Relaxed structures from a DFT study of Ar on Mo's site at the 1/2⟨111⟩ edge dislocation in Mo (Im-3m)

They can include metastable forms and reference structures, such as a clean host or a free molecule. Learned potentials proposed many of the starting structures, and made any amorphous part.

The defect in the dipole's cell (ArMo608), relaxed in PBEsol with the first 429 atoms held:
609
Lattice="39.4671 0 0 0.48 30.9928 -2.5555 0 0 7.6665" pbc="T T T"
Mo 0.737 15.525 -1.279
Mo 3.352 15.666 -1.283
Mo 16.553 15.688 -1.271
Mo 5.978 15.79 -1.285
Mo 13.926 15.808 -1.269
Mo 8.623 15.868 -1.281
Mo 11.278 15.875 -1.274
Mo 29.684 19.533 -1.282
Mo 27.104 19.623 -1.289
Mo 32.266 19.604 -1.273
Mo 24.531 19.795 -1.278
Mo 34.839 19.768 -1.281
Mo 37.435 19.928 -1.289
Mo 21.933 19.953 -1.27
Mo 0.596 20.058 -1.292
Mo 19.305 20.083 -1.265
Mo 3.249 20.169 -1.292
Mo 16.651 20.191 -1.264
Mo 5.921 20.255 -1.288
Mo 8.605 20.305 -1.281
Mo 11.294 20.31 -1.274
Mo 13.979 20.27 -1.267
Mo 27.971 24.166 -1.327
Mo 25.057 24.304 -1.307
Mo 22.265 24.427 -1.293
Mo 37.087 24.398 -1.264
Mo 19.516 24.539 -1.283
Mo 39.84 24.508 -1.276
Mo 3.116 24.606 -1.279
Mo 16.776 24.633 -1.279
Mo 5.853 24.684 -1.278
Mo 8.585 24.732 -1.278
Mo 11.314 24.739 -1.277
Mo 14.043 24.704 -1.277
Mo 28.253 28.445 -1.284
Mo 31.094 28.434 -1.273
Mo 33.944 28.545 -1.273
Mo 25.401 28.574 -1.285
Mo 22.545 28.731 -1.287
Mo 36.798 28.696 -1.271
Mo 39.632 28.833 -1.274
Mo 19.711 28.874 -1.284
Mo 2.982 28.958 -1.275
Mo 16.897 29.002 -1.282
Mo 5.782 29.067 -1.276
Mo 8.563 29.141 -1.276
Mo 14.105 29.103 -1.283
Mo 11.332 29.156 -1.281
Mo 31.349 24.154 -1.236
Mo 34.287 24.279 -1.249
Mo 7.921 9.15 -0.061
Mo 0.536 0.027 -0.001
Mo 17.433 0.123 -0.001
Mo 3.369 0.162 -0.002
Mo 6.193 0.287 -0.003
Mo 14.602 0.259 -0.001
Mo 8.998 0.365 -0.001
Mo 11.792 0.355 -0.001
Mo 37.024 4.211 -0.005
Mo 0.342 4.321 -0.009
Mo 3.151 4.448 -0.015
Mo 6.005 4.602 -0.018
Mo 14.806 4.567 0.015
Mo 11.882 4.737 0
Mo 8.942 4.756 -0.001
Mo 36.887 8.604 0.007
Mo 39.581 8.703 0.005
Mo 2.783 8.817 0
Mo 5.402 8.957 -0.021
Mo 10.372 9.237 0.008
Mo 36.768 13.08 0.011
Mo 39.395 13.207 0.009
Mo 2.541 13.349 0.006
Mo 5.145 13.5 0.004
Mo 7.76 13.626 0.002
Mo 13.021 13.609 -0.001
Mo 10.391 13.67 0
Mo 31.436 17.35 -0.004
Mo 34.056 17.456 -0.006
Mo 36.662 17.604 -0.008
Mo 39.271 17.75 -0.011
Mo 2.426 17.883 -0.013
Mo 18.353 17.864 0.012
Mo 5.066 17.995 -0.012
Mo 15.719 17.981 0.014
Mo 7.724 18.072 -0.007
Mo 10.396 18.096 0.002
Mo 13.065 18.064 0.01
Mo 28.889 21.777 -0.039
Mo 31.322 21.8 0.047
Mo 26.404 21.953 -0.046
Mo 33.816 21.99 0.031
Mo 23.836 22.123 -0.01
Mo 36.407 22.143 0.001
Mo 21.19 22.253 0.002
Mo 39.064 22.264 -0.007
Mo 2.286 22.367 -0.008
Mo 15.813 22.448 0.007
Mo 18.508 22.36 0.006
Mo 4.986 22.452 -0.007
Mo 7.693 22.509 -0.004
Mo 10.401 22.529 0.001
Mo 13.109 22.507 0.004
Mo 30.154 26.221 -0.002
Mo 27.205 26.314 -0.014
Mo 33.105 26.345 0.016
Mo 24.314 26.489 -0.017
Mo 35.979 26.508 0.014
Mo 21.483 26.634 -0.013
Mo 38.8 26.642 0.008
Mo 2.124 26.756 0.004
Mo 18.688 26.756 -0.007
Mo 4.898 26.854 0.002
Mo 7.657 26.924 0.001
Mo 10.407 26.95 0
Mo 13.156 26.926 -0.003
Mo 15.914 26.857 -0.004
Mo 32.944 30.681 0
Mo 35.763 30.797 -0.001
Mo 38.594 30.931 -0.001
Mo 12.836 9.119 0.058
Mo 4.847 6.682 1.25
Mo 7.726 6.818 1.226
Mo 26.007 24.257 1.242
Mo 36.157 2.006 1.274
Mo 38.969 2.127 1.272
Mo 2.33 2.26 1.269
Mo 5.179 2.408 1.269
Mo 8.033 2.543 1.271
Mo 13.721 2.477 1.281
Mo 10.875 2.571 1.279
Mo 36.044 6.367 1.277
Mo 38.785 6.46 1.275
Mo 2.066 6.567 1.267
Mo 14.068 6.742 1.31
Mo 11.056 6.852 1.3
Mo 35.934 10.801 1.29
Mo 38.594 10.906 1.29
Mo 1.764 11.03 1.288
Mo 4.369 11.178 1.281
Mo 14.681 11.264 1.281
Mo 6.945 11.353 1.271
Mo 12.107 11.42 1.286
Mo 9.524 11.462 1.274
Mo 35.846 15.293 1.283
Mo 38.463 15.43 1.279
Mo 1.608 15.573 1.275
Mo 4.225 15.71 1.271
Mo 6.857 15.822 1.271
Mo 14.804 15.772 1.287
Mo 9.509 15.879 1.276
Mo 12.163 15.86 1.284
Mo 30.546 19.54 1.279
Mo 27.963 19.579 1.267
Mo 25.39 19.734 1.272
Mo 33.125 19.651 1.282
Mo 35.701 19.825 1.271
Mo 22.803 19.905 1.283
Mo 20.184 20.042 1.288
Mo 38.308 19.973 1.265
Mo 1.477 20.097 1.264
Mo 4.138 20.201 1.263
Mo 14.872 20.248 1.29
Mo 17.538 20.157 1.291
Mo 6.814 20.276 1.27
Mo 9.502 20.311 1.276
Mo 12.19 20.302 1.284
Mo 29.027 24.149 1.255
Mo 32.351 24.185 1.327
Mo 35.228 24.321 1.302
Mo 23.188 24.387 1.257
Mo 38.007 24.436 1.286
Mo 1.288 24.542 1.279
Mo 20.43 24.503 1.27
Mo 4.029 24.635 1.277
Mo 17.689 24.604 1.276
Mo 6.765 24.704 1.276
Mo 9.495 24.739 1.278
Mo 12.223 24.732 1.278
Mo 14.953 24.684 1.278
Mo 29.2 28.429 1.274
Mo 26.354 28.522 1.272
Mo 32.042 28.46 1.282
Mo 34.896 28.595 1.284
Mo 23.495 28.68 1.269
Mo 37.745 28.743 1.284
Mo 20.653 28.828 1.27
Mo 1.106 28.876 1.282
Mo 3.917 28.997 1.28
Mo 17.833 28.961 1.272
Mo 6.712 29.097 1.28
Mo 12.255 29.145 1.275
Mo 15.033 29.074 1.272
Mo 9.486 29.154 1.278
Mo 37.95 4.246 2.55
Mo 1.275 4.361 2.545
Mo 4.096 4.495 2.539
Mo 6.971 4.659 2.537
Mo 6.254 9.014 2.521
Mo 8.748 9.203 2.507
Mo 34.926 17.504 2.549
Mo 37.531 17.654 2.547
Mo 0.676 17.796 2.544
Mo 3.303 17.923 2.542
Mo 5.95 18.025 2.544
Mo 29.695 21.763 2.547
Mo 27.233 21.879 2.495
Mo 24.703 22.072 2.538
Mo 0.491 22.3 2.548
Mo 3.185 22.398 2.547
Mo 5.887 22.475 2.549
Mo 25.269 26.432 2.539
Mo 22.421 26.589 2.541
Mo 19.617 26.718 2.547
Mo 1.48 0.072 2.554
Mo 4.312 0.206 2.554
Mo 15.544 0.216 2.554
Mo 7.13 0.321 2.553
Mo 12.727 0.331 2.556
Mo 9.93 0.373 2.554
Mo 35.176 4.148 2.552
Mo 12.871 4.684 2.567
Mo 9.923 4.78 2.555
Mo 37.787 8.635 2.562
Mo 1.008 8.739 2.56
Mo 3.665 8.86 2.552
Mo 13.665 9.045 2.599
Mo 11.18 9.222 2.593
Mo 37.646 13.12 2.566
Mo 0.801 13.253 2.564
Mo 3.409 13.399 2.561
Mo 6.015 13.547 2.559
Mo 13.892 13.569 2.553
Mo 8.635 13.652 2.557
Mo 11.269 13.661 2.556
Mo 32.312 17.377 2.552
Mo 19.227 17.82 2.566
Mo 16.6 17.945 2.569
Mo 13.952 18.041 2.567
Mo 8.614 18.086 2.55
Mo 11.287 18.092 2.56
Mo 32.148 21.854 2.614
Mo 34.668 22.046 2.574
Mo 22.076 22.214 2.556
Mo 37.289 22.186 2.553
Mo 19.405 22.326 2.561
Mo 16.712 22.421 2.562
Mo 8.596 22.52 2.553
Mo 11.304 22.526 2.557
Mo 14.012 22.491 2.56
Mo 31.135 26.246 2.554
Mo 28.195 26.261 2.554
Mo 34.071 26.401 2.572
Mo 36.924 26.555 2.568
Mo 39.732 26.682 2.562
Mo 3.05 26.791 2.558
Mo 16.837 26.826 2.55
Mo 5.819 26.882 2.557
Mo 8.574 26.938 2.556
Mo 11.323 26.948 2.554
Mo 14.074 26.907 2.552
Mo 33.881 30.716 2.556
Mo 36.706 30.841 2.555
Mo 39.539 30.976 2.555
Mo 34.292 1.935 3.829
Mo 37.092 2.045 3.829
Mo 0.443 2.17 3.827
Mo 3.277 2.308 3.824
Mo 14.674 2.425 3.839
Mo 6.132 2.458 3.825
Mo 8.98 2.568 3.826
Mo 11.822 2.555 3.837
Mo 36.957 6.397 3.832
Mo 0.233 6.494 3.828
Mo 2.987 6.605 3.816
Mo 5.788 6.724 3.801
Mo 8.73 6.847 3.791
Mo 36.823 10.834 3.845
Mo 39.476 10.945 3.845
Mo 2.636 11.076 3.842
Mo 5.231 11.236 3.833
Mo 7.805 11.399 3.826
Mo 12.967 11.376 3.841
Mo 10.387 11.468 3.835
Mo 34.094 15.213 3.839
Mo 36.719 15.337 3.837
Mo 39.334 15.478 3.833
Mo 2.48 15.62 3.828
Mo 15.679 15.732 3.841
Mo 5.101 15.752 3.825
Mo 7.739 15.848 3.828
Mo 13.045 15.837 3.841
Mo 10.394 15.881 3.835
Mo 28.822 19.548 3.825
Mo 31.406 19.565 3.838
Mo 26.245 19.673 3.825
Mo 33.982 19.707 3.835
Mo 23.668 19.852 3.836
Mo 36.566 19.879 3.825
Mo 21.06 19.999 3.843
Mo 39.184 20.016 3.82
Mo 2.362 20.134 3.819
Mo 18.423 20.121 3.846
Mo 5.028 20.23 3.821
Mo 15.762 20.221 3.846
Mo 7.709 20.293 3.827
Mo 10.398 20.313 3.834
Mo 13.085 20.288 3.841
Mo 30.25 24.149 3.846
Mo 26.979 24.205 3.786
Mo 24.119 24.346 3.808
Mo 21.346 24.466 3.824
Mo 38.925 24.473 3.838
Mo 2.202 24.575 3.833
Mo 18.602 24.572 3.83
Mo 4.942 24.661 3.832
Mo 7.675 24.72 3.832
Mo 10.405 24.741 3.833
Mo 13.133 24.72 3.833
Mo 15.864 24.66 3.832
Mo 30.148 28.426 3.835
Mo 27.305 28.478 3.828
Mo 32.991 28.498 3.837
Mo 24.448 28.627 3.825
Mo 35.848 28.646 3.84
Mo 21.598 28.781 3.825
Mo 38.689 28.789 3.839
Mo 2.045 28.918 3.836
Mo 18.771 28.919 3.827
Mo 4.851 29.034 3.835
Mo 15.964 29.04 3.828
Mo 7.638 29.122 3.835
Mo 13.179 29.128 3.829
Mo 10.409 29.159 3.832
Mo 12.106 6.833 3.881
Mo 33.33 24.232 3.87
Mo 36.161 24.359 3.853
Mo 2.425 0.117 5.11
Mo 5.254 0.248 5.109
Mo 16.488 0.17 5.109
Mo 8.065 0.348 5.109
Mo 13.663 0.298 5.111
Mo 10.86 0.369 5.109
Mo 36.099 4.179 5.106
Mo 38.878 4.283 5.103
Mo 2.211 4.403 5.099
Mo 5.047 4.546 5.093
Mo 13.843 4.626 5.127
Mo 7.948 4.712 5.099
Mo 10.895 4.772 5.108
Mo 38.685 8.668 5.117
Mo 1.898 8.776 5.114
Mo 4.54 8.907 5.101
Mo 7.095 9.082 5.061
Mo 9.574 9.234 5.087
Mo 35.888 13.042 5.121
Mo 38.521 13.163 5.121
Mo 1.672 13.3 5.119
Mo 4.277 13.45 5.115
Mo 14.762 13.523 5.107
Mo 6.886 13.59 5.114
Mo 12.146 13.64 5.111
Mo 9.513 13.667 5.112
Mo 33.185 17.413 5.106
Mo 35.794 17.554 5.105
Mo 38.4 17.703 5.101
Mo 1.55 17.84 5.099
Mo 17.478 17.906 5.124
Mo 4.184 17.96 5.098
Mo 14.837 18.013 5.123
Mo 6.836 18.051 5.101
Mo 9.504 18.094 5.109
Mo 12.177 18.081 5.118
Mo 28.059 21.819 5.053
Mo 30.495 21.768 5.135
Mo 25.558 22.018 5.081
Mo 35.532 22.096 5.119
Mo 22.958 22.17 5.108
Mo 38.174 22.226 5.106
Mo 1.388 22.334 5.103
Mo 20.299 22.291 5.116
Mo 4.085 22.426 5.103
Mo 17.611 22.392 5.118
Mo 6.79 22.494 5.105
Mo 9.499 22.527 5.11
Mo 12.207 22.519 5.113
Mo 14.913 22.471 5.117
Mo 29.181 26.228 5.112
Mo 32.129 26.291 5.121
Mo 26.233 26.372 5.093
Mo 23.365 26.541 5.095
Mo 35.029 26.457 5.126
Mo 37.864 26.6 5.121
Mo 1.196 26.72 5.116
Mo 20.548 26.677 5.101
Mo 3.974 26.824 5.113
Mo 17.761 26.792 5.105
Mo 6.739 26.905 5.112
Mo 9.491 26.947 5.111
Mo 12.239 26.94 5.108
Mo 14.993 26.884 5.107
Mo 32.009 30.654 5.112
Mo 34.821 30.755 5.111
Mo 37.65 30.886 5.111
Mo 12.011 9.179 5.168
Mo 32.975 21.922 5.159
Mo 6.746 6.771 6.35
Mo 35.223 1.969 6.385
Mo 38.03 2.085 6.383
Mo 1.385 2.214 6.382
Mo 4.227 2.357 6.38
Mo 15.628 2.372 6.396
Mo 7.084 2.505 6.384
Mo 12.77 2.521 6.391
Mo 9.927 2.575 6.386
Mo 37.871 6.428 6.387
Mo 1.149 6.53 6.381
Mo 3.913 6.644 6.367
Mo 13.098 6.794 6.433
Mo 9.837 6.851 6.375
Mo 37.71 10.868 6.401
Mo 0.888 10.987 6.401
Mo 3.505 11.125 6.396
Mo 6.089 11.297 6.385
Mo 13.826 11.325 6.396
Mo 8.665 11.438 6.381
Mo 11.248 11.452 6.396
Mo 34.971 15.251 6.394
Mo 37.592 15.383 6.391
Mo 19.165 15.549 -1.275
Mo 28.752 4.045 0.007
Mo 26.004 4.083 0.008
Mo 31.502 4.061 -0.003
Mo 34.255 4.121 -0.005
Mo 23.243 4.184 -0.006
Mo 20.455 4.282 0.006
Mo 17.652 4.41 0.014
Mo 26.074 8.506 0.01
Mo 28.773 8.474 -0.012
Mo 31.478 8.481 -0.002
Mo 34.186 8.527 0.005
Mo 20.656 8.675 0.004
Mo 17.996 8.785 -0.007
Mo 15.366 8.926 0.018
Mo 28.785 12.915 -0.001
Mo 31.46 12.918 0.003
Mo 23.476 13.044 -0.025
Mo 26.123 12.969 -0.008
Mo 34.122 12.977 0.008
Mo 20.842 13.178 -0.014
Mo 18.231 13.321 -0.008
Mo 15.63 13.474 -0.004
Mo 28.802 17.339 -0.001
Mo 26.178 17.433 0
Mo 23.573 17.576 0.003
Mo 20.968 17.73 0.007
Mo 30.147 30.625 0
Mo 27.348 30.668 -0.002
Mo 24.532 30.78 0
Mo 21.697 30.925 -0.002
Mo 23.337 8.581 0.05
Mo 27.822 1.849 1.278
Mo 30.59 1.845 1.276
Mo 25.04 1.931 1.282
Mo 33.364 1.904 1.274
Mo 22.239 2.032 1.284
Mo 19.419 2.168 1.284
Mo 16.578 2.318 1.285
Mo 25.121 6.315 1.277
Mo 27.867 6.257 1.274
Mo 30.585 6.261 1.274
Mo 33.311 6.298 1.275
Mo 22.368 6.388 1.281
Mo 19.637 6.496 1.285
Mo 16.884 6.613 1.297
Mo 27.896 10.71 1.266
Mo 30.577 10.691 1.275
Mo 33.26 10.726 1.283
Mo 25.2 10.755 1.263
Mo 22.52 10.856 1.265
Mo 19.881 10.959 1.267
Mo 17.266 11.093 1.271
Mo 27.912 15.146 1.269
Mo 30.565 15.124 1.277
Mo 25.268 15.222 1.266
Mo 33.216 15.181 1.283
Mo 22.644 15.363 1.271
Mo 20.034 15.501 1.277
Mo 17.424 15.643 1.284
Mo 26.989 8.494 2.489
Mo 29.685 8.473 2.542
Mo 24.246 8.553 2.531
Mo 24.348 13.032 2.534
Mo 21.718 13.143 2.534
Mo 19.099 13.274 2.546
Mo 18.378 0.074 2.554
Mo 24.157 4.135 2.553
Mo 26.912 4.084 2.567
Mo 29.67 4.051 2.555
Mo 32.418 4.077 2.551
Mo 21.386 4.237 2.555
Mo 18.588 4.362 2.566
Mo 15.762 4.511 2.572
Mo 32.38 8.493 2.563
Mo 21.561 8.641 2.556
Mo 35.089 8.55 2.56
Mo 18.882 8.747 2.553
Mo 16.235 8.876 2.563
Mo 27.003 12.926 2.553
Mo 29.678 12.904 2.553
Mo 32.349 12.931 2.56
Mo 35.007 13.008 2.565
Mo 16.497 13.422 2.552
Mo 29.682 17.333 2.554
Mo 27.051 17.39 2.554
Mo 24.442 17.528 2.558
Mo 21.839 17.678 2.561
Mo 28.282 30.643 2.553
Mo 31.075 30.636 2.555
Mo 25.473 30.739 2.554
Mo 22.641 30.874 2.556
Mo 28.74 1.846 3.829
Mo 25.968 1.896 3.838
Mo 31.513 1.859 3.829
Mo 23.176 1.993 3.838
Mo 20.36 2.123 3.84
Mo 17.529 2.267 3.84
Mo 23.264 6.33 3.815
Mo 26.045 6.267 3.815
Mo 28.76 6.266 3.828
Mo 31.489 6.268 3.831
Mo 34.221 6.317 3.831
Mo 20.543 6.453 3.834
Mo 28.774 10.686 3.824
Mo 31.466 10.698 3.834
Mo 34.153 10.748 3.841
Mo 26.096 10.76 3.801
Mo 20.756 10.927 3.818
Mo 23.394 10.851 3.8
Mo 18.137 11.04 3.828
Mo 15.538 11.205 3.832
Mo 28.792 15.123 3.824
Mo 31.45 15.135 3.833
Mo 26.144 15.193 3.824
Mo 23.517 15.317 3.824
Mo 20.903 15.455 3.831
Mo 18.294 15.596 3.837
Mo 17.81 6.577 3.851
Mo 15.015 6.694 3.86
Mo 19.325 0.027 5.109
Mo 27.844 4.048 5.114
Mo 25.082 4.115 5.114
Mo 30.586 4.052 5.108
Mo 33.337 4.097 5.107
Mo 22.303 4.198 5.114
Mo 19.524 4.32 5.121
Mo 16.709 4.458 5.126
Ar 25.163 8.509 5.1
Mo 27.9 8.481 5.112
Mo 30.559 8.474 5.107
Mo 33.289 8.508 5.112
Mo 22.43 8.609 5.098
Mo 35.986 8.576 5.117
Mo 19.789 8.708 5.107
Mo 17.108 8.829 5.115
Mo 14.514 8.982 5.139
Mo 27.902 12.931 5.104
Mo 30.57 12.909 5.11
Mo 25.234 12.992 5.096
Mo 33.237 12.951 5.118
Mo 22.586 13.109 5.093
Mo 19.969 13.227 5.1
Mo 17.363 13.371 5.105
Mo 30.558 17.334 5.109
Mo 27.926 17.361 5.109
Mo 25.309 17.477 5.112
Mo 22.706 17.63 5.116
Mo 20.099 17.773 5.12
Mo 29.214 30.632 5.112
Mo 26.409 30.698 5.109
Mo 23.588 30.828 5.111
Mo 20.748 30.969 5.11
Mo 29.668 1.839 6.386
Mo 26.896 1.867 6.391
Mo 32.437 1.879 6.384
Mo 24.112 1.96 6.39
Mo 21.306 2.081 6.397
Mo 18.475 2.217 6.397
Mo 26.975 6.239 6.408
Mo 29.684 6.25 6.39
Mo 24.197 6.312 6.409
Mo 32.398 6.286 6.382
Mo 35.134 6.34 6.388
Mo 21.472 6.432 6.394
Mo 18.728 6.532 6.398
Mo 15.954 6.653 6.413
Mo 27.011 10.747 6.394
Mo 29.685 10.697 6.387
Mo 32.363 10.704 6.388
Mo 24.303 10.81 6.389
Mo 35.046 10.774 6.399
Mo 21.652 10.874 6.376
Mo 19.012 11.002 6.378
Mo 16.401 11.147 6.385
Mo 29.681 15.121 6.383
Mo 27.028 15.168 6.378
Mo 32.333 15.155 6.392
Mo 24.394 15.269 6.378
Mo 21.777 15.401 6.387

The defect in the perfect supercell (ArMo215), relaxed in PBEsol with the first 38 atoms held:
216
Lattice="21.6841 0 0 10.8421 19.9182 3.8332 0 0 7.6665" pbc="T T T"
Mo 13.553 0 0
Mo 14.456 0 2.556
Mo 14.456 8.853 2.556
Mo 9.035 13.279 2.556
Mo 11.746 13.279 2.556
Mo 14.456 13.279 2.556
Mo 17.167 13.279 2.556
Mo 13.553 2.213 3.833
Mo 13.553 6.639 3.833
Mo 13.553 11.066 3.833
Mo 21.684 15.492 3.833
Mo 24.395 15.492 3.833
Mo 27.105 15.492 3.833
Mo 12.649 8.853 5.111
Mo 9.939 13.279 5.111
Mo 12.649 13.279 5.111
Mo 15.36 13.279 5.111
Mo 18.07 13.279 5.111
Mo 23.491 17.705 5.111
Mo 26.202 17.705 5.111
Mo 11.746 11.066 6.389
Mo 14.456 11.066 6.389
Mo 22.588 15.492 6.389
Mo 25.298 15.492 6.389
Mo 28.009 15.492 6.389
Mo 13.553 8.853 7.667
Mo 10.842 13.279 7.667
Mo 13.553 13.279 7.667
Mo 16.263 13.279 7.667
Mo 24.395 17.705 7.667
Mo 12.649 11.066 8.944
Mo 15.36 11.066 8.944
Mo 20.781 15.492 8.944
Mo 23.491 15.492 8.944
Mo 26.202 15.492 8.944
Mo 28.912 15.492 8.944
Mo 22.588 17.705 10.222
Mo 25.298 17.705 10.222
Mo 10.844 0 0
Mo 16.262 0.001 0
Mo 18.971 -0.001 0.001
Mo 1.803 2.186 1.293
Mo 4.552 2.171 1.299
Mo 7.244 2.201 1.281
Mo 9.939 2.217 1.274
Mo 12.651 2.212 1.278
Mo 15.358 2.213 1.279
Mo 18.07 2.213 1.279
Mo 20.783 2.218 1.278
Mo 7.241 6.646 1.281
Mo 12.651 6.641 1.278
Mo 15.358 6.641 1.279
Mo 18.071 6.642 1.28
Mo 20.782 6.636 1.279
Mo 4.546 6.68 1.299
Mo 23.483 6.67 1.296
Mo 0.908 0.01 2.544
Mo 22.592 8.842 2.546
Mo 11.747 0 2.555
Mo 17.165 -0.001 2.557
Mo 19.873 0.001 2.554
Mo 3.63 4.426 2.572
Mo 6.329 4.426 2.55
Mo 9.037 4.425 2.556
Mo 11.749 4.426 2.554
Mo 14.456 4.426 2.557
Mo 17.167 4.427 2.551
Mo 19.865 4.427 2.564
Mo 22.563 4.429 2.614
Mo 6.326 8.859 2.563
Mo 9.037 8.854 2.557
Mo 11.747 8.852 2.555
Mo 17.165 8.854 2.558
Mo 19.874 8.855 2.554
Mo 25.302 8.864 2.563
Mo 22.587 13.28 2.555
Mo 28.008 13.277 2.558
Mo 2.71 2.212 3.833
Mo 5.439 2.198 3.833
Mo 8.138 2.21 3.833
Mo 10.845 2.214 3.832
Mo 16.262 2.214 3.834
Mo 18.969 2.213 3.834
Mo 21.669 2.201 3.833
Mo 8.138 6.64 3.834
Mo 10.844 6.638 3.833
Mo 16.261 6.638 3.835
Mo 18.969 6.642 3.834
Mo 24.396 6.641 3.835
Mo 5.437 6.653 3.834
Mo 21.668 6.654 3.836
Mo 8.134 11.068 3.835
Mo 10.844 11.065 3.835
Mo 16.261 11.067 3.833
Mo 18.972 11.07 3.833
Mo 21.682 11.073 3.836
Mo 24.395 11.061 3.833
Mo 27.108 11.071 3.833
Mo 10.842 15.49 3.834
Mo 13.553 15.49 3.833
Mo 16.264 15.49 3.834
Mo 18.974 15.491 3.835
Mo 29.816 15.492 3.832
Mo 13.554 19.915 3.834
Mo 16.272 19.906 3.839
Mo 18.979 19.915 3.832
Mo 32.517 19.907 3.832
Mo 4.515 0.01 5.122
Mo 9.941 -0.001 5.109
Mo 12.649 0 5.112
Mo 15.359 0.001 5.112
Mo 18.068 -0.002 5.111
Mo 4.545 4.424 5.051
Mo 7.242 4.425 5.104
Mo 9.939 4.426 5.116
Mo 12.65 4.426 5.11
Mo 15.358 4.426 5.113
Mo 18.069 4.428 5.112
Mo 20.778 4.426 5.118
Mo 23.476 4.426 5.096
Mo 26.198 8.842 5.123
Mo 7.232 8.852 5.113
Mo 9.941 8.854 5.11
Mo 15.359 8.852 5.112
Mo 18.067 8.857 5.111
Mo 20.78 8.862 5.102
Mo 23.488 8.864 5.104
Mo 7.229 13.281 5.112
Mo 20.781 13.278 5.11
Mo 23.493 13.282 5.111
Mo 26.2 13.279 5.111
Mo 9.94 17.706 5.115
Mo 12.651 17.704 5.109
Mo 15.361 17.699 5.111
Mo 18.075 17.703 5.111
Mo 20.782 17.703 5.111
Mo 28.911 17.704 5.111
Mo 3.623 2.184 6.372
Mo 6.325 2.216 6.388
Mo 9.036 2.211 6.387
Mo 11.748 2.212 6.388
Mo 14.455 2.212 6.389
Mo 17.167 2.217 6.393
Mo 19.864 2.206 6.386
Mo 22.557 2.172 6.369
Mo 6.323 6.635 6.389
Mo 9.036 6.641 6.388
Mo 11.748 6.64 6.388
Mo 14.455 6.641 6.389
Mo 17.168 6.635 6.393
Mo 19.863 6.652 6.386
Mo 22.556 6.68 6.372
Mo 25.304 6.667 6.375
Mo 6.324 11.065 6.386
Mo 9.036 11.067 6.389
Mo 17.165 11.068 6.389
Mo 19.873 11.068 6.39
Mo 22.587 11.072 6.39
Mo 25.296 11.066 6.391
Mo 9.034 15.49 6.388
Mo 11.747 15.492 6.389
Mo 14.454 15.489 6.389
Mo 17.167 15.493 6.39
Mo 19.878 15.492 6.39
Mo 14.459 19.907 6.397
Mo 17.169 19.908 6.398
Mo 19.881 19.914 6.39
Ar 2.717 4.419 7.661
Mo 5.454 4.422 7.675
Mo 8.117 4.426 7.666
Mo 10.847 4.426 7.665
Mo 13.553 4.426 7.667
Mo 16.259 4.427 7.668
Mo 18.99 4.427 7.668
Mo 21.652 4.431 7.66
Mo 5.431 8.864 7.669
Mo 8.135 8.854 7.666
Mo 10.844 8.852 7.667
Mo 16.262 8.853 7.668
Mo 18.97 8.856 7.668
Mo 21.675 8.866 7.662
Mo 24.394 8.855 7.667
Mo 8.132 13.279 7.668
Mo 18.974 13.279 7.665
Mo 21.684 13.281 7.667
Mo 24.395 13.281 7.667
Mo 27.106 13.281 7.666
Mo 10.84 17.701 7.667
Mo 13.554 17.71 7.667
Mo 16.266 17.698 7.665
Mo 18.976 17.701 7.667
Mo 21.686 17.704 7.667
Mo 27.104 17.706 7.665
Mo 29.814 17.702 7.666
Mo 9.939 6.635 8.941
Mo 7.231 11.067 8.945
Mo 9.941 11.066 8.946
Mo 18.068 11.068 8.946
Mo 20.783 11.064 8.948
Mo 23.492 11.068 8.944
Mo 26.203 11.071 8.944
Mo 9.94 15.494 8.943
Mo 12.65 15.489 8.945
Mo 15.36 15.491 8.945
Mo 18.071 15.49 8.946
Mo 12.646 19.908 8.938
Mo 18.074 19.916 8.947
Mo 31.622 19.912 8.938
Mo 19.877 13.281 10.221
Mo 25.297 13.282 10.222
Mo 11.745 17.7 10.223
Mo 14.455 17.703 10.223
Mo 17.165 17.706 10.219
Mo 19.879 17.703 10.221
Mo 28.007 17.705 10.221
Mo 30.717 17.704 10.222
